Relaxed structures: F-43m BP(100) on Fm-3m BaS(100)

2 cells of BP(100) on 1 of BaS(100), with [001] along [011]; the film is strained by −0.2% and −0.2% in the plane and +0.2% along its normal. The learned potential PET-MAD placed the film on the substrate, for up to three pairs of terminations. DFT then relaxed up to 6 Å on each side of the interface, with the rest of the substrate held and the rest of the film rigid, and the same atoms of each slab alone.

The strained slab of F-43m BP(100) alone (20 B and 20 P atoms), relaxed in r2SCAN+rVV10:
40
Lattice="4.517 0 0 0 4.517 0 0 0 34.56" pbc="T T F"
B 1.981 2.46 6.793
P 0.744 1.222 6.97
P 3.219 3.698 6.971
B 1.982 0.202 8.21
B 4.241 2.46 8.21
P 3.115 1.328 9.341
P 0.85 3.593 9.341
B 4.241 0.202 10.48
B 1.983 2.46 10.473
P 0.854 1.332 11.609
P 3.111 3.589 11.609
B 1.983 0.202 12.744
B 4.241 2.46 12.744
P 3.112 1.331 13.878
P 0.853 3.59 13.878
B 4.241 0.202 15.012
B 1.983 2.46 15.012
P 0.853 1.331 16.146
P 3.112 3.59 16.146
B 1.983 0.202 17.28
B 4.241 2.46 17.28
P 3.112 1.331 18.414
P 0.853 3.59 18.414
B 4.241 0.202 19.548
B 1.983 2.46 19.548
P 0.853 1.331 20.682
P 3.112 3.59 20.682
B 1.983 0.202 21.816
B 4.241 2.46 21.816
P 3.112 1.331 22.95
P 0.853 3.59 22.95
B 4.243 0.204 24.081
B 1.985 2.462 24.081
P 0.857 1.336 25.208
P 3.111 3.591 25.209
B 1.983 0.205 26.355
B 4.243 2.463 26.354
P 3.009 1.436 27.548
P 0.958 3.487 27.553
B 4.24 0.202 27.83

The interface (20 B, 6 Ba, 20 P and 6 S atoms), relaxed in r2SCAN+rVV10:
52
Lattice="4.517 0 0 0 4.517 0 0 0 56" pbc="T T F"
S 0.002 0.002 7.148
Ba 2.262 2.259 7.142
Ba 0.004 0.004 10.282
S 2.26 2.264 10.274
S 0 0 13.49
Ba 2.259 2.259 13.49
Ba 0 0 16.684
S 2.259 2.259 16.684
Ba 2.26 2.256 19.836
S 4.513 4.511 19.944
S 2.152 2.167 22.843
Ba 4.494 0.012 23.321
P 2.755 2.554 25
B 3.092 1.477 26.518
B 1.712 2.871 26.523
P 0.169 2.145 27.466
P 2.382 4.449 27.477
B 3.594 3.354 28.613
B 1.218 0.982 28.656
P 2.406 2.17 29.727
P 0.142 4.42 29.822
B 3.52 1.047 30.91
B 1.285 3.283 30.911
P 0.143 2.164 32.045
P 2.401 4.423 32.045
B 1.272 1.035 33.179
B 3.531 3.293 33.179
P 2.401 2.164 34.313
P 0.143 4.423 34.313
B 3.531 1.035 35.447
B 1.272 3.293 35.447
P 0.143 2.164 36.581
P 2.401 4.423 36.581
B 1.272 1.035 37.715
B 3.531 3.293 37.715
P 2.401 2.164 38.849
P 0.143 4.423 38.849
B 3.531 1.035 39.983
B 1.272 3.293 39.983
P 0.143 2.164 41.116
P 2.401 4.423 41.116
B 1.272 1.035 42.25
B 3.531 3.293 42.25
P 2.401 2.164 43.363
P 0.143 4.423 43.402
B 3.501 1.066 44.516
B 1.304 3.262 44.514
P 0.143 2.168 45.671
P 2.401 4.422 45.671
B 0.938 0.702 46.65
B 3.865 3.631 46.651
P 0.124 4.444 48.125

The strained slab of F-43m BP(100) alone (20 B and 20 P atoms), relaxed in r2SCAN+rVV10:
40
Lattice="4.517 0 0 0 4.517 0 0 0 38.4" pbc="T T F"
P 4.089 1.909 7.721
B 0.754 1.486 9.085
B 3.666 3.091 9.085
P 2.172 2.343 10.096
P 0.007 4.509 10.096
B 3.332 1.152 11.211
B 1.138 3.474 11.296
P 2.243 0.062 12.419
P 4.487 2.305 12.366
B 1.1 1.19 13.526
B 3.372 3.435 13.526
P 4.494 0.053 14.66
P 2.235 2.312 14.66
B 3.364 1.182 15.794
B 1.106 3.441 15.794
P 2.235 0.053 16.928
P 4.494 2.312 16.928
B 1.106 1.182 18.062
B 3.364 3.441 18.062
P 4.494 0.053 19.196
P 2.235 2.312 19.196
B 3.364 1.182 20.33
B 1.106 3.441 20.33
P 2.235 0.053 21.464
P 4.494 2.312 21.464
B 1.106 1.182 22.598
B 3.364 3.441 22.598
P 4.494 0.053 23.732
P 2.235 2.312 23.732
B 3.364 1.182 24.866
B 1.106 3.441 24.866
P 2.236 0.053 26.017
P 4.494 2.311 25.979
B 1.076 1.214 27.131
B 3.396 3.41 27.129
P 4.493 0.052 28.287
P 2.235 2.315 28.286
B 3.03 0.85 29.265
B 1.441 3.778 29.266
P 2.216 0.075 30.74
